Relaxed point defects in CaCu4P2 (P42/mnm)

Each is one defect in a periodic cell, named by the atoms that it adds and removes. Nearby atoms may have rearranged, and its site needn't be the most stable one. Unless it was free, the lattice is the bulk crystal's, which may come from another functional.

One interstitial He atom (Ca4Cu16HeP8), relaxed in r2SCAN with the lattice free:
29
Lattice="0 0 -7.5576 -7.3084 -0.0705 18.894 0.0704 7.3084 -18.894" pbc="T T T"
Cu -0.523 4.821 -17.002
Cu -2.353 6.663 -17.003
P -1.969 5.213 -15.119
Cu -0.523 4.821 -13.236
Cu -2.353 6.663 -13.234
Cu -0.978 3.032 -11.34
P -1.902 5.328 -11.34
Cu -4.159 6.025 -11.34
Cu -1.13 2.988 -7.561
Cu -4.202 6.019 -7.561
Ca -3.606 3.602 -5.77
P -5.624 5.62 -5.656
P -1.585 1.581 -5.636
He -3.298 3.294 -3.782
Ca -7.21 7.206 -3.782
P -1.585 1.581 -1.929
P -5.624 5.62 -1.908
Ca -3.606 3.602 -1.795
Cu -2.992 1.127 -0.004
Cu -6.023 4.198 -0.004
Ca -7.221 7.217 -0.004
Cu -3.036 0.974 3.775
P -5.331 1.898 3.775
Cu -6.029 4.156 3.775
Cu -4.825 0.52 5.671
Cu -6.667 2.349 5.669
P -5.217 1.966 7.554
Cu -4.825 0.52 9.437
Cu -6.667 2.349 9.439

One interstitial O atom (Ca12Cu48OP24), relaxed in r2SCAN with the lattice free:
85
Lattice="-7.315 -7.2783 0 -7.2871 7.2507 0 0 0 -11.309" pbc="T T T"
P -8.901 -5.662 -9.425
Cu -6.704 -4.827 -9.416
Ca -3.699 -3.665 -9.396
Cu -7.959 -2.473 -9.409
P -12.982 -1.618 -9.413
P -5.772 -1.627 -9.402
Cu -9.759 -0.62 -9.425
Cu -2.374 -0.569 -9.39
Cu -12.152 0.582 -9.419
Cu -4.818 0.568 -9.42
P -8.898 1.576 -9.425
Cu -6.657 2.384 -9.392
Ca -3.65 3.613 -9.426
Cu -7.85 4.795 -9.387
P -2.069 -2.045 -7.55
Cu -4.273 -1.211 -7.558
Cu -8.517 -4.252 -7.526
Cu -6.119 -3.057 -7.524
P -9.37 -2.053 -7.533
Cu -11.564 -1.223 -7.532
Ca -7.312 -0.023 -7.537
Cu -10.343 1.164 -7.529
Cu -3.033 1.181 -7.534
P -12.557 1.991 -7.529
P -5.237 2.003 -7.538
Cu -8.495 3.006 -7.54
Cu -6.088 4.209 -7.533
Ca -7.281 7.246 -7.535
Cu -6.71 -4.847 -5.66
Ca -3.662 -3.644 -5.66
Cu -7.921 -2.457 -5.66
P -5.706 -1.619 -5.66
Cu -9.759 -0.62 -5.66
Cu -2.45 -0.619 -5.66
Cu -12.154 0.563 -5.66
Cu -4.85 0.571 -5.66
P -8.896 1.581 -5.66
P -1.599 1.582 -5.66
Cu -6.685 2.414 -5.66
Ca -3.647 3.615 -5.66
Cu -7.904 4.8 -5.66
P -5.696 5.641 -5.66
Cu -8.517 -4.252 -3.793
Cu -6.119 -3.057 -3.795
P -9.37 -2.053 -3.786
P -2.069 -2.045 -3.769
Cu -11.564 -1.223 -3.788
Cu -4.273 -1.211 -3.761
Ca -7.312 -0.023 -3.783
Cu -10.343 1.164 -3.79
Cu -3.033 1.181 -3.786
P -12.557 1.991 -3.79
P -5.237 2.003 -3.782
Cu -8.495 3.006 -3.779
Cu -6.088 4.209 -3.786
Ca -7.281 7.246 -3.785
P -8.901 -5.662 -1.894
Cu -6.704 -4.827 -1.903
Ca -3.699 -3.665 -1.923
Cu -7.959 -2.473 -1.91
P -12.982 -1.618 -1.906
P -5.772 -1.627 -1.918
Cu -9.759 -0.62 -1.895
Cu -2.374 -0.569 -1.93
Cu -12.152 0.582 -1.901
Cu -4.818 0.568 -1.9
P -8.898 1.576 -1.894
Cu -6.657 2.384 -1.927
Ca -3.65 3.613 -1.893
Cu -7.85 4.795 -1.933
Ca -7.28 -7.22 -0.005
Cu -8.56 -4.26 -0.005
Cu -6.209 -3.069 -0.005
O -3.198 -2.675 -0.005
P -9.372 -2.054 -0.005
Cu -11.562 -1.211 -0.005
Cu -4.529 -1.075 -0.005
Ca -7.322 -0.034 -0.005
Cu -3.04 1.123 -0.005
Cu -10.324 1.185 -0.005
P -12.554 1.991 -0.005
P -5.259 2.023 -0.005
Cu -8.27 2.922 -0.005
Cu -6.049 4.238 -0.005
P -8.983 5.185 -0.005

One interstitial F atom (Ca12Cu48FP24), relaxed in r2SCAN with the lattice free:
85
Lattice="-7.2556 -7.2571 0 -7.3354 7.337 0 0 0 -11.2924" pbc="T T T"
P -8.861 -5.638 -9.427
Cu -6.65 -4.789 -9.427
Ca -3.647 -3.627 -9.427
Cu -7.903 -2.4 -9.427
P -5.642 -1.824 -9.427
P -12.99 -1.503 -9.428
Cu -2.42 -0.6 -9.427
Cu -9.761 -0.544 -9.428
F -6.795 0.558 -9.428
Cu -4.649 0.603 -9.427
Cu -12.147 0.709 -9.428
P -9.179 1.713 -9.428
Cu -6.747 2.703 -9.428
Ca -3.68 3.677 -9.427
Cu -7.95 4.932 -9.428
Cu -4.267 -1.188 -7.561
Cu -8.54 3.086 -7.563
P -5.257 -5.234 -7.506
Cu -8.483 -4.199 -7.538
Cu -6.09 -3.046 -7.49
P -9.346 -1.992 -7.545
P -2.053 -2.036 -7.537
Cu -11.551 -1.13 -7.538
Ca -7.318 0.04 -7.46
Ca -0.015 0.005 -7.545
Cu -3.041 1.221 -7.532
Cu -10.406 1.27 -7.49
P -5.217 2.14 -7.521
Cu -6.135 4.316 -7.532
Ca -10.929 -3.574 -5.655
Ca -3.642 -3.621 -5.66
Cu -7.907 -2.403 -5.651
P -5.69 -1.563 -5.654
Cu -2.463 -0.593 -5.663
Cu -9.763 -0.548 -5.651
Cu -4.856 0.65 -5.672
P -1.631 1.612 -5.651
P -8.921 1.667 -5.655
Cu -6.709 2.505 -5.672
Cu -7.95 4.897 -5.663
P -5.743 5.728 -5.651
Cu -6.688 -4.811 -5.643
Cu -12.17 0.671 -5.643
P -5.233 -5.213 -3.781
Cu -8.486 -4.202 -3.781
Cu -6.092 -3.008 -3.781
P -9.344 -1.989 -3.781
P -2.052 -2.033 -3.781
Cu -4.255 -1.173 -3.781
Cu -11.555 -1.133 -3.781
Ca -0.019 0.002 -3.781
Ca -7.307 0.05 -3.781
Cu -3.073 1.223 -3.781
Cu -10.362 1.262 -3.781
P -5.281 2.076 -3.781
Cu -8.526 3.1 -3.781
Cu -6.131 4.283 -3.781
Cu -6.688 -4.811 -1.919
Ca -10.929 -3.574 -1.907
Ca -3.642 -3.621 -1.903
Cu -7.907 -2.403 -1.912
P -5.69 -1.563 -1.908
Cu -2.463 -0.593 -1.9
Cu -9.763 -0.548 -1.911
Cu -4.856 0.65 -1.89
Cu -12.17 0.671 -1.919
P -1.631 1.612 -1.911
P -8.921 1.667 -1.908
Cu -6.709 2.505 -1.89
Cu -7.95 4.897 -1.9
P -5.743 5.728 -1.911
P -5.257 -5.234 -0.056
Cu -6.09 -3.046 -0.073
Ca -7.318 0.04 -0.103
Cu -10.406 1.27 -0.072
Cu -8.483 -4.199 -0.024
P -9.346 -1.992 -0.017
P -2.053 -2.036 -0.025
Cu -4.267 -1.188 -0.001
Cu -11.551 -1.13 -0.025
Ca -0.015 0.005 -0.018
Cu -3.041 1.221 -0.031
P -5.217 2.14 -0.042
Cu -8.54 3.086 0
Cu -6.135 4.316 -0.031

One interstitial N atom (Ca12Cu48NP24), relaxed in r2SCAN with the lattice free:
85
Lattice="-7.3128 -7.2379 0 -7.3433 7.2679 0 0 0 -11.2951" pbc="T T T"
N -7.805 -6.13 -9.426
Cu -6.462 -4.726 -9.426
Ca -11.04 -3.534 -9.426
Cu -7.926 -2.451 -9.426
P -13.03 -1.577 -9.426
P -5.718 -1.609 -9.426
Cu -2.616 -0.667 -9.426
Cu -9.73 -0.58 -9.426
Cu -12.082 0.607 -9.426
Cu -4.881 0.611 -9.426
P -8.909 1.615 -9.426
P -2.034 1.6 -9.426
Cu -6.711 2.44 -9.426
Ca -10.963 3.634 -9.426
Cu -7.95 4.857 -9.426
Cu -8.606 -4.172 -7.495
Cu -6.119 -3.036 -7.537
P -9.382 -1.991 -7.548
P -2.042 -2.021 -7.539
Cu -11.586 -1.151 -7.527
Cu -4.284 -1.213 -7.515
Ca -14.605 0.041 -7.543
Ca -7.312 0.003 -7.537
Cu -10.316 1.203 -7.519
Cu -3.139 1.196 -7.475
P -12.494 2.049 -7.512
P -5.308 2.052 -7.525
Cu -8.517 3.053 -7.539
Cu -6.121 4.254 -7.535
P -8.894 -5.64 -5.672
Cu -6.679 -4.803 -5.676
P -5.721 -1.607 -5.655
Cu -2.449 -0.594 -5.655
Ca -10.969 3.649 -5.651
Ca -3.672 3.635 -5.653
Cu -7.934 4.841 -5.653
Cu -7.927 -2.424 -5.65
Cu -9.762 -0.582 -5.642
Cu -12.175 0.615 -5.649
Cu -4.875 0.598 -5.643
P -8.904 1.617 -5.648
Cu -6.717 2.452 -5.642
P -5.72 5.66 -5.648
Cu -8.521 -4.216 -3.779
Cu -6.099 -3.034 -3.779
P -9.377 -2.018 -3.779
P -2.046 -2.015 -3.779
Cu -11.584 -1.168 -3.779
Cu -4.264 -1.19 -3.779
Ca -14.637 0.035 -3.779
Ca -7.312 0.006 -3.779
Cu -10.363 1.218 -3.779
Cu -3.044 1.193 -3.779
P -12.579 2.046 -3.779
P -5.258 2.034 -3.779
Cu -8.518 3.056 -3.779
Cu -6.119 4.235 -3.779
P -8.894 -5.64 -1.886
Cu -6.679 -4.803 -1.882
Cu -7.927 -2.424 -1.908
P -5.721 -1.607 -1.902
Cu -9.762 -0.582 -1.915
Cu -2.449 -0.594 -1.903
Cu -12.175 0.615 -1.909
Cu -4.875 0.599 -1.914
P -8.904 1.617 -1.91
Cu -6.717 2.452 -1.916
Ca -10.969 3.649 -1.907
Ca -3.672 3.635 -1.905
Cu -7.934 4.841 -1.905
P -5.72 5.66 -1.909
Cu -8.606 -4.172 -0.063
Cu -3.139 1.196 -0.083
Cu -6.119 -3.036 -0.02
P -9.382 -1.991 -0.009
P -2.042 -2.021 -0.019
Cu -11.586 -1.151 -0.03
Cu -4.284 -1.213 -0.042
Ca -14.605 0.041 -0.014
Ca -7.312 0.003 -0.02
Cu -10.316 1.203 -0.038
P -12.494 2.049 -0.046
P -5.308 2.052 -0.033
Cu -8.517 3.053 -0.018
Cu -6.121 4.254 -0.023

One interstitial S atom (Ca12Cu48P24S), relaxed in r2SCAN with the lattice free:
85
Lattice="-7.3262 -7.3538 0 -7.299 7.3268 0 0 0 -11.3733" pbc="T T T"
Ca -7.425 0.086 -11.301
P -8.877 -5.785 -9.478
Cu -6.675 -4.947 -9.478
Ca -10.859 -3.77 -9.478
Cu -7.785 -2.64 -9.478
P -12.949 -1.673 -9.478
P -5.709 -1.592 -9.478
Cu -9.687 -1.193 -9.478
Cu -2.431 -0.616 -9.478
Cu -4.769 0.536 -9.478
Cu -12.189 0.582 -9.478
P -9.803 0.951 -9.478
S -8.308 2.522 -9.478
Cu -6.132 2.556 -9.478
Ca -10.946 3.646 -9.478
Cu -7.86 5.016 -9.478
Ca -7.425 0.086 -7.655
Cu -6.117 -3.016 -7.55
Cu -11.527 -1.298 -7.559
Cu -4.293 -1.189 -7.566
Ca -14.585 -0.037 -7.554
Cu -2.984 1.173 -7.555
P -5.381 -5.225 -7.513
Cu -8.47 -4.371 -7.546
P -9.309 -2.199 -7.499
P -2.081 -1.949 -7.532
P -5.161 2.026 -7.509
Cu -6.001 4.274 -7.529
Cu -10.553 1.191 -7.362
Cu -8.49 3.261 -7.297
Ca -10.938 -3.714 -5.651
Ca -3.697 -3.625 -5.66
Cu -7.9 -2.42 -5.655
P -12.986 -1.627 -5.667
P -5.729 -1.572 -5.682
Cu -9.787 -0.634 -5.66
Cu -2.445 -0.588 -5.655
Cu -4.886 0.601 -5.659
P -8.937 1.61 -5.704
Cu -6.684 2.474 -5.668
Cu -6.742 -4.875 -5.639
Cu -12.204 0.592 -5.61
P -1.594 1.596 -5.641
Cu -7.872 4.932 -5.601
Ca -7.315 -7.341 -3.791
P -5.29 -5.239 -3.791
Cu -8.507 -4.287 -3.791
Cu -6.136 -3.018 -3.791
P -9.351 -2.069 -3.791
P -2.075 -2.036 -3.791
Cu -11.554 -1.236 -3.791
Cu -4.289 -1.183 -3.791
Ca -7.338 0.028 -3.791
Cu -10.368 1.236 -3.791
Cu -3.054 1.194 -3.791
P -5.265 2.059 -3.791
Cu -8.526 3.068 -3.791
Cu -6.073 4.271 -3.791
Cu -12.204 0.592 -1.973
Cu -7.872 4.932 -1.981
Cu -6.742 -4.875 -1.943
Ca -10.938 -3.714 -1.932
Ca -3.697 -3.625 -1.922
Cu -7.9 -2.42 -1.928
P -12.986 -1.627 -1.915
P -5.729 -1.572 -1.901
Cu -9.787 -0.634 -1.922
Cu -2.445 -0.588 -1.928
Cu -4.886 0.601 -1.923
P -8.937 1.61 -1.878
P -1.594 1.596 -1.941
Cu -6.684 2.474 -1.914
Cu -8.49 3.261 -0.285
Cu -10.553 1.191 -0.221
P -5.381 -5.225 -0.07
P -9.309 -2.199 -0.083
P -2.081 -1.949 -0.05
P -5.161 2.026 -0.074
Cu -6.001 4.274 -0.054
Cu -8.47 -4.371 -0.036
Cu -6.117 -3.016 -0.032
Cu -11.527 -1.298 -0.024
Cu -4.293 -1.189 -0.017
Ca -14.585 -0.037 -0.029
Cu -2.984 1.173 -0.027

One interstitial B atom (BCa12Cu48P24), relaxed in r2SCAN with the lattice free:
85
Lattice="-7.2631 -7.2688 0 -7.2945 7.3002 0 0 0 -11.3712" pbc="T T T"
Ca -3.684 -3.682 -9.52
Ca -10.867 -3.564 -9.486
Cu -2.447 -0.618 -9.468
Cu -4.797 0.683 -9.47
Cu -6.627 2.509 -9.479
Cu -7.91 4.856 -9.476
Cu -7.851 -2.364 -9.444
P -5.639 -1.496 -9.43
Cu -9.625 -0.569 -9.424
Cu -12.05 0.538 -9.367
P -1.653 1.586 -9.445
P -8.808 1.655 -9.449
P -5.708 5.662 -9.445
Cu -6.773 -4.804 -9.297
Cu -6.077 -3.002 -7.566
P -9.292 -2.006 -7.566
Cu -4.217 -1.194 -7.571
Ca -7.245 0.053 -7.564
Cu -10.285 1.215 -7.564
Cu -3.042 1.221 -7.565
P -12.505 2.061 -7.586
P -5.221 2.083 -7.571
Cu -8.484 3.074 -7.58
Cu -6.083 4.256 -7.561
P -9.337 5.249 -7.586
Ca -7.306 7.284 -7.568
Cu -8.481 -4.209 -7.537
Cu -11.5 -1.181 -7.543
Cu -6.659 -4.824 -5.691
Ca -10.898 -3.603 -5.691
Cu -7.853 -2.398 -5.691
P -5.65 -1.57 -5.691
Cu -9.694 -0.564 -5.691
Cu -2.443 -0.614 -5.691
Cu -12.125 0.634 -5.691
Cu -4.811 0.632 -5.691
P -8.859 1.641 -5.691
P -1.605 1.594 -5.691
Cu -6.661 2.475 -5.691
Ca -10.923 3.662 -5.691
Cu -7.905 4.851 -5.691
P -5.697 5.694 -5.691
Cu -8.481 -4.209 -3.845
Cu -6.077 -3.002 -3.816
P -9.292 -2.006 -3.815
Cu -11.5 -1.181 -3.839
Cu -4.217 -1.194 -3.811
Ca -7.245 0.053 -3.818
Cu -10.285 1.215 -3.817
Cu -3.042 1.221 -3.817
P -12.505 2.061 -3.796
P -5.221 2.083 -3.811
Cu -8.484 3.074 -3.802
Cu -6.083 4.256 -3.821
P -9.337 5.249 -3.796
Ca -7.306 7.284 -3.814
Cu -6.773 -4.804 -2.085
P -5.639 -1.496 -1.951
Cu -9.625 -0.569 -1.958
Cu -12.05 0.537 -2.015
Ca -3.684 -3.682 -1.862
Ca -10.867 -3.564 -1.896
Cu -7.851 -2.364 -1.938
Cu -2.447 -0.618 -1.913
Cu -4.797 0.683 -1.912
P -1.653 1.586 -1.937
P -8.808 1.655 -1.933
Cu -6.627 2.509 -1.903
Cu -7.91 4.856 -1.906
P -5.708 5.662 -1.937
P -5.845 -4.798 -0.005
Cu -8.376 -4.205 -0.005
Cu -6.133 -2.635 -0.005
P -9.269 -1.966 -0.005
Cu -4.184 -1.106 -0.005
Cu -11.541 -0.973 -0.005
Ca -0.025 -0.016 -0.005
Ca -7.201 0.095 -0.005
B -11.988 1.111 -0.005
Cu -10.025 1.122 -0.005
Cu -2.996 1.261 -0.005
P -5.189 2.117 -0.005
Cu -8.448 3.083 -0.005
Cu -6.036 4.321 -0.005
P -9.344 5.242 -0.005
